Relaxed structures from a DFT study of these cases:
- an N vacancy with added F near the interface of pseudomorphic Al0.25Ga0.75N on GaN(0001)
- an N vacancy near the interface of pseudomorphic Al0.25Ga0.75N on GaN(0001)

They can include metastable forms and reference structures, such as a clean host or a free molecule. Learned potentials proposed many of the starting structures, and made any amorphous part.

A periodic cell (Al20FGa140N160, charge +1), relaxed in r2SCAN:
321
Lattice="12.7344 0 0 0 11.0283 0 0 0 25.7721" pbc="T T T"
N 3.193 1.829 0.646
N 6.378 1.845 0.702
N 9.559 1.842 0.664
N 0.008 1.85 0.717
N 1.608 4.605 0.715
N 4.804 4.607 0.686
N 7.974 4.601 0.705
N 11.158 4.598 0.717
N 0 7.364 0.655
N 3.206 7.373 0.691
N 6.383 7.359 0.658
N 9.566 7.357 0.712
N 1.599 10.117 0.706
N 4.789 10.117 0.701
N 7.971 10.113 0.707
N 11.149 10.116 0.712
Ga 1.604 0.929 1.326
Ga 4.784 0.927 1.32
Ga 7.972 0.925 1.326
Ga 11.143 0.928 1.331
Ga 0.012 3.684 1.343
Ga 3.223 3.663 1.271
Ga 6.385 3.681 1.327
Ga 9.561 3.672 1.328
Ga 4.796 6.446 1.314
Ga 7.966 6.442 1.325
Ga 11.159 6.439 1.336
Ga 1.602 6.473 1.284
Ga 0.008 9.194 1.327
Ga 3.197 9.209 1.328
Ga 6.378 9.19 1.323
Ga 9.559 9.193 1.339
N 3.253 3.655 3.222
N 1.618 6.493 3.24
N 1.596 0.935 3.294
N 4.785 0.931 3.281
N 7.965 0.92 3.288
N 11.148 0.93 3.296
N 0.049 3.706 3.328
N 6.389 3.678 3.281
N 9.563 3.671 3.289
N 4.792 6.444 3.278
N 7.971 6.439 3.286
N 11.162 6.428 3.306
N 0.009 9.195 3.29
N 3.197 9.224 3.282
N 6.376 9.193 3.284
N 9.558 9.189 3.295
Ga 1.707 4.645 3.721
Ga 3.195 1.841 3.91
Ga 6.376 1.844 3.916
Ga 9.549 1.837 3.928
Ga 0.006 1.851 3.921
Ga 4.809 4.604 3.897
Ga 7.969 4.601 3.91
Ga 11.145 4.589 3.94
Ga 0.016 7.358 3.921
Ga 3.217 7.395 3.901
Ga 6.384 7.361 3.921
Ga 9.563 7.351 3.926
Ga 1.598 10.121 3.921
Ga 4.794 10.126 3.914
Ga 7.966 10.11 3.921
Ga 11.148 10.108 3.912
N 2.118 4.887 5.689
N 3.166 1.838 5.878
N 9.524 1.819 5.893
N 12.68 1.771 5.891
N 6.359 1.852 5.879
N 4.787 4.622 5.863
N 7.897 4.609 5.869
N 10.971 4.561 5.907
F 0.603 4.669 5.906
N 0.025 7.342 5.886
N 9.561 7.333 5.885
N 6.387 7.365 5.878
N 3.277 7.472 5.859
N 1.588 10.123 5.885
N 4.803 10.148 5.873
N 7.96 10.102 5.88
N 11.127 10.061 5.872
Ga 11.075 0.824 6.527
Ga 1.576 0.919 6.54
Ga 4.782 0.929 6.523
Ga 7.931 0.901 6.525
Ga 6.351 3.68 6.524
Ga 9.403 3.654 6.54
Ga 7.96 6.436 6.523
Ga 11.144 6.412 6.534
Ga 4.802 6.462 6.516
Ga 1.707 6.647 6.541
Ga 6.369 9.196 6.52
Ga 9.534 9.161 6.523
Ga 12.732 9.191 6.52
Ga 3.218 9.27 6.525
Ga 3.296 3.62 6.564
Ga 12.232 3.385 6.727
N 1.574 0.915 8.488
N 4.759 0.921 8.476
N 7.937 0.91 8.478
N 11.12 0.902 8.481
N 12.668 3.634 8.542
N 3.164 3.664 8.481
N 6.341 3.674 8.479
N 9.513 3.662 8.492
N 1.594 6.433 8.457
N 4.768 6.431 8.47
N 7.95 6.425 8.477
N 11.136 6.419 8.484
N 3.178 9.196 8.48
N 6.356 9.188 8.475
N 9.537 9.179 8.479
N 12.726 9.183 8.474
Ga 3.169 1.823 9.134
Ga 6.351 1.834 9.125
Ga 9.525 1.822 9.132
Ga 1.566 4.589 9.092
Ga 4.76 4.602 9.129
Ga 7.928 4.595 9.135
Ga 9.538 7.345 9.123
Ga 12.724 7.346 9.117
Ga 3.191 7.357 9.128
Ga 6.361 7.352 9.118
Ga 1.582 10.099 9.126
Ga 4.773 10.111 9.126
Ga 7.945 10.102 9.123
Ga 11.128 10.088 9.129
Ga 12.715 1.783 9.179
Ga 11.081 4.604 9.171
N 1.572 4.589 11.046
N 3.169 1.832 11.074
N 6.354 1.832 11.074
N 9.538 1.83 11.076
N 12.72 1.818 11.105
N 4.755 4.594 11.073
N 7.942 4.592 11.081
N 11.116 4.593 11.1
N 3.174 7.345 11.072
N 6.357 7.348 11.066
N 9.54 7.343 11.074
N 12.725 7.344 11.063
N 1.579 10.104 11.075
N 4.768 10.108 11.075
N 7.946 10.105 11.073
N 11.134 10.101 11.076
Ga 1.586 0.907 11.734
Ga 4.764 0.916 11.723
Ga 7.945 0.913 11.722
Ga 11.12 0.905 11.735
Ga 3.164 3.672 11.713
Ga 6.349 3.671 11.712
Ga 9.526 3.664 11.733
Ga 12.719 3.67 11.71
Ga 1.579 6.426 11.712
Ga 4.768 6.431 11.72
Ga 7.945 6.431 11.721
Ga 11.132 6.436 11.728
Ga 3.175 9.187 11.709
Ga 6.357 9.184 11.719
Ga 9.537 9.183 11.709
Ga 12.725 9.181 11.72
N 12.725 3.673 13.649
N 3.175 9.186 13.649
N 1.615 0.931 13.681
N 4.735 0.934 13.674
N 7.98 0.933 13.675
N 11.1 0.93 13.682
N 3.171 3.638 13.667
N 9.539 3.635 13.681
N 6.355 3.673 13.651
N 1.553 6.445 13.666
N 4.798 6.448 13.672
N 7.92 6.448 13.674
N 11.166 6.449 13.677
N 12.727 9.149 13.673
N 6.359 9.151 13.672
N 9.542 9.186 13.65
Al 3.176 1.836 14.282
Ga 6.358 1.835 14.296
Al 9.54 1.833 14.287
Ga 12.725 1.835 14.297
Ga 1.582 4.592 14.295
Ga 4.764 4.592 14.293
Ga 7.947 4.593 14.297
Ga 11.133 4.592 14.295
Ga 3.175 7.349 14.292
Al 6.359 7.35 14.281
Ga 9.542 7.35 14.297
Al 12.729 7.348 14.282
Ga 1.585 10.103 14.297
Ga 4.767 10.106 14.294
Ga 7.951 10.105 14.295
Ga 11.134 10.102 14.298
N 3.179 1.838 16.171
N 9.546 1.836 16.175
N 6.363 1.872 16.247
N 12.729 1.873 16.247
N 1.556 4.576 16.245
N 4.801 4.576 16.244
N 7.923 4.576 16.247
N 11.169 4.576 16.246
N 3.179 7.386 16.244
N 6.363 7.351 16.171
N 9.547 7.386 16.247
N 12.731 7.35 16.171
N 1.618 10.089 16.247
N 4.74 10.09 16.245
N 7.986 10.09 16.246
N 11.108 10.088 16.248
Al 6.362 3.675 16.848
Al 12.73 3.675 16.849
Al 3.18 9.188 16.847
Al 9.547 9.189 16.849
Ga 1.594 0.922 16.852
Ga 4.764 0.922 16.852
Ga 7.96 0.921 16.854
Ga 11.132 0.92 16.854
Ga 3.179 3.668 16.853
Ga 9.546 3.667 16.853
Ga 1.582 6.435 16.853
Ga 4.777 6.436 16.851
Ga 7.949 6.436 16.853
Ga 11.145 6.435 16.853
Ga 6.363 9.182 16.851
Ga 12.73 9.181 16.854
N -0.001 3.677 18.738
N 6.367 3.677 18.737
N 3.183 9.191 18.736
N 9.55 9.191 18.738
N 1.624 0.939 18.806
N 4.742 0.939 18.805
N 7.992 0.938 18.807
N 11.109 0.938 18.807
N 3.183 3.639 18.806
N 9.551 3.639 18.807
N 1.558 6.452 18.807
N 4.808 6.453 18.805
N 7.926 6.453 18.806
N 11.176 6.453 18.807
N -0.001 9.152 18.807
N 6.367 9.153 18.805
Ga -0.001 1.846 19.41
Al 3.183 1.839 19.408
Ga 6.368 1.845 19.408
Al 9.551 1.839 19.41
Ga 1.585 4.593 19.411
Ga 4.781 4.593 19.409
Ga 7.954 4.593 19.409
Ga 11.148 4.593 19.411
Al 0 7.353 19.41
Ga 3.183 7.36 19.409
Al 6.368 7.353 19.407
Ga 9.551 7.36 19.41
Ga 1.597 10.107 19.409
Ga 4.77 10.106 19.408
Ga 7.965 10.107 19.41
Ga 11.136 10.107 19.411
N 3.187 1.841 21.297
N 9.555 1.841 21.299
N 0.003 7.355 21.299
N 6.373 7.355 21.294
N 0.003 1.88 21.368
N 6.372 1.878 21.364
N 1.562 4.579 21.369
N 4.813 4.579 21.366
N 7.932 4.579 21.366
N 11.18 4.578 21.368
N 3.187 7.394 21.366
N 9.556 7.393 21.367
N 1.627 10.094 21.365
N 4.747 10.092 21.364
N 7.997 10.093 21.367
N 11.113 10.094 21.368
Ga 1.6 0.926 21.965
Ga 4.775 0.925 21.962
Ga 7.97 0.925 21.967
Ga 11.14 0.926 21.97
Al 0.004 3.679 21.971
Ga 3.188 3.672 21.966
Al 6.374 3.678 21.965
Ga 9.556 3.671 21.969
Ga 1.589 6.44 21.968
Ga 4.788 6.441 21.961
Ga 7.958 6.44 21.967
Ga 11.152 6.439 21.968
Ga 0.003 9.187 21.967
Al 3.187 9.196 21.965
Ga 6.372 9.186 21.965
Al 9.555 9.193 21.971
N 1.63 0.944 23.923
N 4.75 0.943 23.919
N 8.003 0.943 23.925
N 11.116 0.944 23.93
N 3.192 3.641 23.926
N 9.561 3.64 23.928
N 0.008 3.681 23.867
N 6.38 3.679 23.857
N 1.565 6.46 23.928
N 4.822 6.462 23.917
N 7.934 6.458 23.925
N 11.184 6.455 23.926
N 0.005 9.157 23.925
N 3.19 9.201 23.858
N 6.376 9.155 23.923
N 9.559 9.194 23.865
Ga 0.007 1.848 24.526
Al 3.192 1.836 24.52
Ga 6.376 1.846 24.518
Al 9.558 1.842 24.534
Ga 1.596 4.599 24.521
Ga 4.795 4.602 24.506
Ga 7.966 4.598 24.521
Ga 11.155 4.598 24.528
Al 0.003 7.36 24.527
Ga 3.198 7.367 24.51
Al 6.379 7.358 24.529
Ga 9.56 7.36 24.526
Ga 1.601 10.113 24.52
Ga 4.782 10.113 24.518
Ga 7.971 10.112 24.523
Ga 11.145 10.113 24.526

A periodic cell (Al20FGa140N160, net moment 1 μB), relaxed in r2SCAN:
321
Lattice="12.7344 0 0 0 11.0283 0 0 0 25.7721" pbc="T T T"
N 3.179 1.791 0.613
N 12.688 7.375 0.613
N 6.358 1.839 0.707
N 9.541 1.838 0.664
N 12.726 1.83 0.699
N 1.586 4.594 0.699
N 4.793 4.601 0.666
N 7.951 4.592 0.709
N 11.13 4.596 0.7
N 6.357 7.347 0.661
N 3.194 7.367 0.665
N 9.535 7.353 0.707
N 1.583 10.099 0.702
N 4.769 10.1 0.705
N 7.949 10.107 0.71
N 11.126 10.112 0.706
Ga 3.224 3.624 1.215
Ga 1.565 6.497 1.214
Ga 1.592 0.911 1.325
Ga 4.768 0.909 1.331
Ga 7.954 0.92 1.337
Ga 11.124 0.92 1.335
Ga 9.538 3.669 1.337
Ga 12.708 3.663 1.299
Ga 4.767 6.431 1.332
Ga 7.94 6.433 1.337
Ga 11.133 6.44 1.325
Ga 3.178 9.187 1.349
Ga 6.358 9.177 1.337
Ga 9.538 9.189 1.346
Ga 12.718 9.19 1.329
Ga 6.36 3.675 1.351
N 3.231 3.585 3.131
N 1.532 6.524 3.13
N 1.583 0.911 3.284
N 4.773 0.903 3.288
N 7.954 0.918 3.293
N 11.136 0.929 3.292
N 0.004 3.682 3.292
N 6.356 3.675 3.302
N 9.55 3.674 3.293
N 4.755 6.424 3.288
N 7.943 6.431 3.293
N 11.126 6.434 3.285
N 3.173 9.181 3.301
N 6.358 9.179 3.293
N 9.54 9.19 3.298
N 12.716 9.198 3.287
Ga 1.647 4.63 3.467
Ga 0.003 1.833 3.932
Ga 3.179 1.825 3.91
Ga 6.359 1.837 3.931
Ga 9.542 1.838 3.937
Ga 4.731 4.579 3.946
Ga 7.947 4.592 3.932
Ga 11.136 4.604 3.932
Ga 3.144 7.324 3.946
Ga 6.345 7.34 3.932
Ga 9.534 7.35 3.931
Ga 12.717 7.357 3.91
Ga 1.584 10.102 3.931
Ga 4.766 10.098 3.933
Ga 7.945 10.105 3.931
Ga 11.131 10.114 3.928
F 2.725 5.255 4.857
N 6.371 1.835 5.89
N 9.543 1.832 5.893
N 12.71 1.819 5.887
N 3.174 1.861 5.878
N 4.819 4.567 5.93
N 7.96 4.595 5.888
N 11.116 4.591 5.887
N 0.011 7.339 5.877
N 6.358 7.35 5.89
N 9.55 7.343 5.888
N 3.178 7.414 5.93
N 1.584 10.126 5.891
N 4.776 10.127 5.89
N 7.954 10.101 5.888
N 11.134 10.094 5.885
Ga 1.586 0.933 6.531
Ga 4.773 0.931 6.524
Ga 7.951 0.908 6.528
Ga 11.124 0.894 6.529
Ga 6.388 3.667 6.547
Ga 9.529 3.672 6.53
N 1.503 4.548 6.481
Ga 4.762 6.43 6.531
Ga 7.951 6.431 6.526
Ga 11.146 6.43 6.529
Ga 0 9.188 6.522
Ga 3.185 9.226 6.547
Ga 6.357 9.189 6.526
Ga 9.542 9.179 6.525
Ga 12.611 3.607 6.593
Ga 3.227 3.664 6.61
Ga 1.6 6.484 6.609
N 1.589 0.925 8.488
N 4.774 0.922 8.483
N 7.955 0.916 8.484
N 11.135 0.913 8.484
N 6.378 3.673 8.505
N 9.545 3.676 8.486
N 4.77 6.434 8.494
N 7.956 6.431 8.483
N 11.143 6.434 8.486
N 3.184 9.209 8.505
N 6.363 9.19 8.482
N 9.545 9.187 8.483
N 12.728 9.194 8.481
N 3.213 3.661 8.564
N 12.695 3.656 8.552
N 1.591 6.472 8.563
Ga 6.366 1.835 9.128
Ga 9.545 1.837 9.121
Ga 12.726 1.816 9.149
Ga 1.591 4.598 9.12
Ga 7.96 4.597 9.131
Ga 11.119 4.604 9.149
Ga 9.545 7.35 9.12
Ga 3.195 7.37 9.15
Ga 6.364 7.353 9.12
Ga 12.721 7.366 9.148
Ga 1.585 10.114 9.127
Ga 4.779 10.117 9.127
Ga 7.954 10.107 9.12
Ga 11.136 10.106 9.122
Ga 3.187 1.825 9.15
Ga 4.792 4.601 9.15
N 3.18 1.829 11.097
N 6.364 1.835 11.084
N 9.547 1.839 11.074
N 12.729 1.828 11.097
N 1.589 4.596 11.086
N 4.778 4.601 11.102
N 7.96 4.598 11.085
N 11.13 4.601 11.097
N 9.546 7.35 11.077
N 3.188 7.356 11.101
N 6.366 7.354 11.074
N 12.722 7.357 11.095
N 1.583 10.111 11.084
N 4.778 10.113 11.084
N 7.954 10.11 11.076
N 11.139 10.11 11.078
Ga 1.589 0.915 11.732
Ga 4.774 0.918 11.728
Ga 7.957 0.918 11.717
Ga 11.132 0.917 11.723
Ga 3.18 3.676 11.718
Ga 6.368 3.675 11.714
Ga 9.544 3.672 11.726
Ga 12.731 3.677 11.708
Ga 1.587 6.435 11.717
Ga 4.779 6.438 11.73
Ga 7.954 6.435 11.719
Ga 11.135 6.438 11.73
Ga 3.181 9.196 11.713
Ga 6.365 9.188 11.718
Ga 9.546 9.189 11.705
Ga 12.728 9.193 11.726
N 1.617 0.936 13.687
N 4.742 0.937 13.684
N 7.986 0.936 13.676
N 11.105 0.935 13.68
N 3.179 3.64 13.679
N 9.545 3.639 13.682
N 6.365 3.675 13.659
N 12.728 3.676 13.656
N 1.556 6.452 13.679
N 4.804 6.452 13.686
N 7.924 6.451 13.678
N 11.167 6.452 13.685
N 3.179 9.194 13.659
N 6.363 9.154 13.677
N 9.546 9.19 13.652
N 12.729 9.157 13.683
Al 3.18 1.839 14.281
Ga 6.365 1.838 14.295
Al 9.545 1.837 14.282
Ga 12.728 1.839 14.294
Ga 1.587 4.595 14.291
Ga 4.771 4.594 14.293
Ga 7.955 4.596 14.294
Ga 11.138 4.594 14.294
Ga 3.179 7.353 14.292
Al 6.364 7.353 14.282
Ga 9.545 7.353 14.294
Al 12.73 7.352 14.281
Ga 1.587 10.109 14.298
Ga 4.772 10.109 14.294
Ga 7.955 10.109 14.291
Ga 11.136 10.108 14.294
N 3.179 1.838 16.174
N 9.545 1.837 16.173
N 6.363 1.873 16.249
N 12.728 1.873 16.248
N 1.555 4.577 16.247
N 4.802 4.577 16.248
N 7.923 4.577 16.248
N 11.168 4.577 16.248
N 3.178 7.387 16.247
N 6.363 7.352 16.173
N 9.545 7.388 16.248
N 12.729 7.352 16.173
N 4.74 10.091 16.248
N 7.985 10.091 16.245
N 11.105 10.091 16.248
N 1.617 10.091 16.251
Ga 1.592 0.923 16.848
Ga 4.764 0.922 16.849
Ga 7.96 0.921 16.85
Ga 11.13 0.922 16.849
Ga 3.178 3.669 16.848
Al 6.362 3.676 16.845
Ga 9.545 3.668 16.849
Al 12.729 3.676 16.845
Ga 1.58 6.436 16.848
Ga 4.777 6.436 16.848
Ga 7.948 6.436 16.849
Ga 11.143 6.436 16.849
Al 3.179 9.189 16.844
Ga 6.363 9.183 16.849
Al 9.544 9.19 16.846
Ga 12.728 9.182 16.849
N 6.362 3.675 18.734
N 12.728 3.676 18.735
N 3.178 9.189 18.733
N 9.543 9.19 18.735
N 1.618 0.939 18.803
N 4.737 0.937 18.803
N 7.987 0.936 18.804
N 11.102 0.938 18.804
N 3.177 3.637 18.804
N 9.544 3.636 18.804
N 1.552 6.451 18.804
N 4.803 6.452 18.803
N 7.92 6.451 18.803
N 11.168 6.451 18.805
N 6.363 9.152 18.803
N 12.726 9.151 18.804
Al 3.178 1.837 19.404
Ga 6.363 1.843 19.404
Al 9.544 1.837 19.407
Ga 12.727 1.844 19.405
Ga 1.58 4.591 19.405
Ga 4.776 4.59 19.404
Ga 7.948 4.591 19.406
Ga 11.141 4.59 19.405
Ga 3.177 7.358 19.403
Al 6.363 7.352 19.403
Ga 9.543 7.359 19.406
Al 12.727 7.351 19.404
Ga 1.591 10.105 19.4
Ga 4.765 10.104 19.403
Ga 7.958 10.105 19.409
Ga 11.129 10.106 19.406
N 3.178 1.835 21.292
N 9.543 1.837 21.294
N 6.364 7.353 21.289
N 12.725 7.352 21.292
N 6.364 1.874 21.359
N 12.725 1.875 21.361
N 1.551 4.574 21.363
N 4.804 4.574 21.36
N 7.921 4.576 21.361
N 11.167 4.573 21.361
N 3.176 7.39 21.359
N 9.541 7.391 21.362
N 1.617 10.089 21.354
N 4.738 10.087 21.357
N 7.985 10.09 21.365
N 11.099 10.091 21.361
Ga 1.588 0.919 21.956
Ga 4.768 0.918 21.957
Ga 7.959 0.921 21.969
Ga 11.126 0.922 21.966
Ga 3.178 3.666 21.959
Al 6.364 3.672 21.961
Ga 9.542 3.667 21.966
Al 12.725 3.674 21.963
Ga 1.578 6.437 21.959
Ga 4.779 6.438 21.953
Ga 7.945 6.435 21.967
Ga 11.136 6.435 21.957
Al 3.177 9.193 21.958
Ga 6.361 9.181 21.967
Al 9.542 9.189 21.969
Ga 12.726 9.187 21.956
N 6.368 3.67 23.85
N 3.177 9.197 23.847
N 1.613 0.932 23.908
N 4.743 0.931 23.909
N 7.987 0.937 23.925
N 11.097 0.939 23.922
N 3.179 3.631 23.918
N 9.541 3.633 23.922
N 12.723 3.673 23.857
N 7.915 6.45 23.923
N 11.159 6.45 23.91
N 1.547 6.456 23.918
N 4.809 6.455 23.903
N 6.361 9.147 23.923
N 9.541 9.189 23.861
N 12.723 9.158 23.908
Al 3.179 1.817 24.501
Ga 6.36 1.84 24.525
Al 9.541 1.837 24.537
Ga 12.726 1.834 24.515
Ga 1.58 4.59 24.506
Ga 4.786 4.598 24.497
Ga 7.948 4.59 24.528
Ga 11.133 4.594 24.516
Ga 3.189 7.364 24.496
Al 6.361 7.35 24.535
Ga 9.538 7.356 24.526
Al 12.71 7.361 24.501
Ga 1.587 10.102 24.52
Ga 4.766 10.104 24.525
Ga 7.953 10.105 24.529
Ga 11.128 10.107 24.525

A periodic cell (Al20FGa140N160, net moment 1 μB), relaxed in r2SCAN:
321
Lattice="12.7344 0 0 0 11.0283 0 0 0 25.7721" pbc="T T T"
N 0.001 7.354 0.647
N 0 1.819 0.686
N 3.183 1.838 0.664
N 6.368 1.843 0.712
N 9.552 1.838 0.664
N 1.592 4.593 0.692
N 4.777 4.595 0.709
N 7.958 4.594 0.709
N 11.143 4.593 0.692
N 3.201 7.364 0.684
N 6.368 7.354 0.662
N 9.535 7.363 0.686
N 1.595 10.104 0.707
N 4.777 10.113 0.71
N 7.959 10.112 0.71
N 11.14 10.103 0.707
Ga 1.598 0.918 1.334
Ga 4.77 0.926 1.338
Ga 7.965 0.925 1.338
Ga 11.139 0.917 1.335
Ga 0.002 3.659 1.322
Ga 3.179 3.673 1.338
Ga 9.557 3.673 1.339
Ga 1.602 6.444 1.31
Ga 4.782 6.438 1.333
Ga 7.954 6.437 1.333
Ga 11.137 6.443 1.31
Ga 0.001 9.178 1.338
Ga 3.187 9.191 1.345
Ga 6.368 9.185 1.335
Ga 9.55 9.19 1.345
Ga 6.368 3.679 1.35
N 0 3.596 3.233
N 1.657 6.474 3.225
N 11.075 6.475 3.226
N 1.603 0.908 3.291
N 4.775 0.925 3.295
N 7.955 0.923 3.295
N 11.128 0.905 3.291
N 3.187 3.673 3.29
N 6.365 3.678 3.302
N 9.545 3.671 3.292
N 4.79 6.434 3.29
N 7.942 6.432 3.29
N 0 9.194 3.292
N 3.194 9.205 3.298
N 6.366 9.19 3.293
N 9.538 9.201 3.298
Ga 3.18 1.844 3.939
Ga 6.364 1.842 3.936
Ga 9.547 1.841 3.94
Ga 12.729 1.816 3.92
Ga 1.57 4.606 3.938
Ga 4.767 4.596 3.936
Ga 7.96 4.595 3.937
Ga 11.154 4.604 3.944
Ga 12.73 7.335 3.945
Ga 3.195 7.361 3.918
Ga 6.364 7.353 3.938
Ga 9.531 7.359 3.921
Ga 1.589 10.104 3.938
Ga 4.777 10.117 3.934
Ga 7.951 10.116 3.934
Ga 11.139 10.102 3.938
F 12.729 5.517 4.711
N 3.202 1.829 5.894
N 6.366 1.833 5.893
N 9.528 1.825 5.894
N 12.732 1.842 5.883
N 4.789 4.594 5.891
N 7.941 4.592 5.892
N 6.366 7.347 5.892
N 3.183 7.354 5.882
N 9.548 7.352 5.882
N 1.6 10.134 5.894
N 4.779 10.102 5.89
N 7.954 10.1 5.889
N 11.133 10.132 5.894
N 1.681 4.544 5.957
N 11.046 4.542 5.96
N 12.732 7.464 5.96
Ga 1.598 0.938 6.529
Ga 4.781 0.906 6.533
Ga 7.952 0.904 6.533
Ga 11.137 0.937 6.53
Ga 0.001 3.693 6.523
Ga 6.367 3.672 6.534
Ga 1.581 6.429 6.522
Ga 4.771 6.429 6.528
Ga 7.964 6.428 6.529
Ga 11.156 6.427 6.523
Ga 3.179 9.189 6.527
Ga 6.367 9.181 6.53
Ga 9.557 9.188 6.528
Ga 9.504 3.65 6.568
Ga 3.229 3.654 6.566
Ga 0.002 9.25 6.566
N 1.593 0.928 8.486
N 4.776 0.913 8.487
N 7.953 0.912 8.487
N 11.137 0.927 8.486
N 3.201 3.667 8.516
N 6.364 3.673 8.491
N 9.528 3.665 8.518
N 12.732 3.677 8.491
N 1.591 6.436 8.487
N 4.773 6.432 8.484
N 7.957 6.431 8.484
N 11.14 6.435 8.488
N 3.181 9.192 8.486
N 6.365 9.186 8.483
N 9.55 9.191 8.486
N 12.733 9.218 8.516
Ga 3.186 1.833 9.134
Ga 6.364 1.834 9.127
Ga 9.542 1.832 9.135
Ga 12.731 1.842 9.124
Ga 1.594 4.595 9.116
Ga 4.778 4.598 9.137
Ga 7.95 4.597 9.137
Ga 11.133 4.594 9.116
Ga 6.365 7.35 9.12
Ga 3.179 7.351 9.122
Ga 9.55 7.35 9.122
Ga 12.732 7.361 9.112
Ga 1.594 10.121 9.133
Ga 4.775 10.105 9.124
Ga 7.954 10.105 9.124
Ga 11.136 10.12 9.133
N 3.184 1.835 11.083
N 6.365 1.835 11.081
N 9.547 1.834 11.083
N 12.732 1.835 11.08
N 1.594 4.597 11.076
N 4.775 4.599 11.088
N 7.956 4.599 11.088
N 11.137 4.596 11.076
N 3.184 7.351 11.078
N 6.366 7.352 11.072
N 9.547 7.351 11.078
N 12.733 7.355 11.07
N 1.592 10.114 11.086
N 4.777 10.11 11.078
N 7.954 10.109 11.079
N 11.139 10.114 11.086
Ga 1.591 0.922 11.723
Ga 4.774 0.918 11.721
Ga 7.957 0.917 11.722
Ga 11.14 0.922 11.723
Ga 3.182 3.676 11.717
Ga 6.365 3.675 11.714
Ga 9.549 3.675 11.717
Ga 12.733 3.678 11.702
Ga 1.588 6.435 11.712
Ga 4.776 6.437 11.72
Ga 7.956 6.436 11.72
Ga 11.144 6.434 11.712
Ga 3.183 9.19 11.708
Ga 6.366 9.187 11.717
Ga 9.548 9.19 11.708
Ga 12.733 9.189 11.714
N 12.733 3.677 13.65
N 1.621 0.938 13.679
N 4.744 0.936 13.678
N 7.987 0.936 13.678
N 11.11 0.938 13.68
N 3.182 3.641 13.676
N 9.549 3.641 13.676
N 6.365 3.675 13.657
N 1.559 6.452 13.672
N 4.805 6.452 13.677
N 7.926 6.452 13.677
N 11.172 6.452 13.673
N 3.183 9.191 13.653
N 6.365 9.154 13.676
N 9.548 9.19 13.653
N 12.733 9.155 13.674
Al 3.183 1.839 14.279
Ga 6.366 1.838 14.295
Al 9.549 1.839 14.28
Ga 12.733 1.841 14.293
Ga 1.589 4.596 14.289
Ga 4.773 4.596 14.292
Ga 7.958 4.595 14.292
Ga 11.141 4.596 14.289
Ga 3.181 7.353 14.291
Al 6.366 7.353 14.28
Ga 9.55 7.352 14.291
Al 12.733 7.353 14.276
Ga 1.59 10.109 14.291
Ga 4.774 10.108 14.293
Ga 7.957 10.108 14.293
Ga 11.141 10.109 14.291
N 3.183 1.838 16.172
N 9.549 1.838 16.172
N -0.001 1.875 16.247
N 6.366 1.874 16.248
N 1.56 4.577 16.244
N 4.805 4.578 16.247
N 7.927 4.578 16.247
N 11.172 4.578 16.245
N -0.001 7.352 16.169
N 3.182 7.388 16.246
N 6.366 7.353 16.172
N 9.55 7.388 16.246
N 1.622 10.092 16.246
N 4.744 10.091 16.247
N 7.988 10.091 16.247
N 11.11 10.091 16.246
Ga 1.597 0.923 16.849
Ga 11.135 0.923 16.849
Ga 3.182 3.67 16.849
Al 6.366 3.676 16.846
Ga 9.55 3.67 16.849
Al 12.733 3.677 16.844
Ga 1.584 6.437 16.848
Ga 4.78 6.437 16.849
Ga 7.952 6.437 16.849
Ga 11.148 6.437 16.848
Ga -0.001 9.183 16.848
Al 3.182 9.19 16.845
Al 9.549 9.19 16.845
Ga 4.768 0.923 16.85
Ga 7.964 0.923 16.85
Ga 6.366 9.184 16.851
N -0.001 3.676 18.735
N 6.366 3.676 18.735
N 3.183 9.191 18.735
N 9.549 9.191 18.735
N 1.624 0.939 18.804
N 4.742 0.938 18.805
N 7.991 0.938 18.805
N 11.108 0.938 18.804
N 3.183 3.638 18.804
N 9.55 3.638 18.804
N 1.558 6.452 18.803
N 4.808 6.452 18.804
N 7.925 6.452 18.804
N 11.175 6.453 18.803
N -0.001 9.152 18.802
N 6.366 9.153 18.805
Ga -0.001 1.844 19.407
Al 3.183 1.838 19.407
Ga 6.366 1.845 19.41
Al 9.55 1.838 19.407
Ga 1.585 4.592 19.407
Ga 4.78 4.592 19.408
Ga 7.952 4.591 19.408
Ga 11.147 4.592 19.407
Al -0.001 7.353 19.405
Ga 3.183 7.359 19.407
Al 6.366 7.353 19.407
Ga 9.55 7.359 19.407
Ga 1.597 10.106 19.406
Ga 4.769 10.107 19.409
Ga 7.963 10.107 19.409
Ga 11.136 10.106 19.406
N 3.184 1.838 21.294
N 9.549 1.838 21.294
N 0 7.353 21.292
N 6.367 7.354 21.294
N -0.001 1.875 21.363
N 6.367 1.876 21.366
N 1.559 4.575 21.363
N 4.809 4.576 21.364
N 7.925 4.575 21.364
N 11.174 4.576 21.363
N 3.184 7.391 21.363
N 9.549 7.391 21.364
N 1.624 10.09 21.361
N 4.743 10.091 21.365
N 7.99 10.092 21.365
N 11.109 10.09 21.362
Ga 1.599 0.922 21.965
Ga 4.769 0.923 21.97
Ga 7.965 0.923 21.97
Ga 11.134 0.922 21.965
Al -0.001 3.675 21.965
Ga 3.184 3.668 21.967
Al 6.367 3.676 21.97
Ga 9.549 3.668 21.967
Ga 1.585 6.437 21.964
Ga 4.783 6.436 21.965
Ga 7.95 6.436 21.965
Ga 11.148 6.437 21.964
Ga -0.001 9.184 21.965
Al 3.184 9.192 21.966
Ga 6.367 9.183 21.969
Al 9.55 9.192 21.966
N 1.63 0.937 23.919
N 4.741 0.94 23.927
N 7.992 0.94 23.927
N 11.103 0.937 23.92
N 3.185 3.635 23.921
N 9.547 3.634 23.921
N -0.001 3.673 23.855
N 6.367 3.676 23.863
N 1.559 6.455 23.918
N 4.813 6.452 23.919
N 7.92 6.451 23.92
N 11.175 6.455 23.918
N -0.001 9.153 23.919
N 3.185 9.195 23.856
N 6.367 9.151 23.926
N 9.548 9.194 23.857
Ga -0.001 1.835 24.515
Al 3.183 1.839 24.536
Ga 6.366 1.844 24.53
Al 9.55 1.838 24.537
Ga 1.588 4.593 24.519
Ga 4.778 4.593 24.527
Ga 7.955 4.593 24.528
Ga 11.145 4.592 24.519
Al 0 7.354 24.527
Ga 3.189 7.36 24.514
Al 6.367 7.352 24.535
Ga 9.545 7.359 24.514
Ga 1.595 10.106 24.526
Ga 4.771 10.109 24.528
Ga 7.962 10.108 24.528
Ga 11.138 10.106 24.526
